LaPdGe2Si (I4mm)

This crystal was modelled from LaPdAl2Si (I4mm; itself a constructed crystal) by replacing Al by Ge.

How was it computed?
Structure relaxed by r2SCAN in our DFT code. Relaxed separately: the hybrid HSE06 (our DFT code).

Computing times, on virtual CPUs of a shared AMD EPYC server
Method | k-points | One run
r2SCAN (our DFT code) | 10×10×10 | 73 s on 1 CPU
OFR2 (VASP) | 10×10×10 | not given
r2SCAN+SOC (our DFT code) | 10×10×10 | 1.8 min on 2 CPUs
HSE06 (our DFT code) | 8×8×8 | 62 s on 6 CPUs
One run is the wall time to compute the 5-atom cell from scratch, at fixed geometry with those k-points, plus any analysis of its bands, orbitals and charges, which differs between methods.

The plasma energy is the unscreened one, from the bands' slopes on the Fermi surface, which was sampled on a fine grid of its own, and not on the k-mesh. It is not the plasmon's energy, which is shifted by transitions between bands. Among metals that have been measured, Drude fits to optical data mostly come within 10% of such values for simple and noble metals. They are up to about 40% lower for transition metals and their compounds, and lower still for strongly correlated ones. The mean over directions is a root mean square, and can be far from the value in any one direction: here the values in the basal plane and along c differ by a factor of up to 1.9. The resistivity is only the part that phonons cause in a perfect, ordered crystal, by the Boltzmann equation with harmonic phonons and no thermal expansion. In tests, half of 74 compounds measured 1.1 to 2 times r2SCAN's value, or 1.2 to 2.1 times PBEsol's, in part from their defects. A quarter measured more, carbides often several times as much, and a few about a third less than was computed. The mean over directions is the inverse of the mean conductivity, and is near a polycrystal's value. HSE06 tends to make a metal's bands too wide and its moments too large, so a GGA is often nearer to measurement.

Where are the atoms?
data_LaPdGe2Si
_symmetry_space_group_name_H-M 'I4mm'
_symmetry_Int_Tables_number 107
_cell_length_a 4.48
_cell_length_b 4.48
_cell_length_c 9.752
_cell_angle_alpha 90
_cell_angle_beta 90
_cell_angle_gamma 90
loop_
_atom_site_label
_atom_site_fract_x
_atom_site_fract_y
_atom_site_fract_z
Ge1 0 0.5 0.2612
Si1 0 0 0.3992
Pd1 0 0 0.6436
La1 0 0 0.002

What is known of its stability?
At 0 K, r2SCAN finds no imaginary vibration in a supercell of 135 atoms.

What does the calculation predict?
Formation energy (eV/atom): r2SCAN gives −0.716, HSE06 gives −0.785
Volume per atom (Å³): r2SCAN gives 19.57, HSE06 gives 19.41
Resistivity from phonons at 300 K (mean over directions), in μΩ cm: r2SCAN gives 17.5
Drude plasma energy (mean over directions), in eV: r2SCAN gives 4.91

It has no band gap in r2SCAN. It has none in HSE06 either.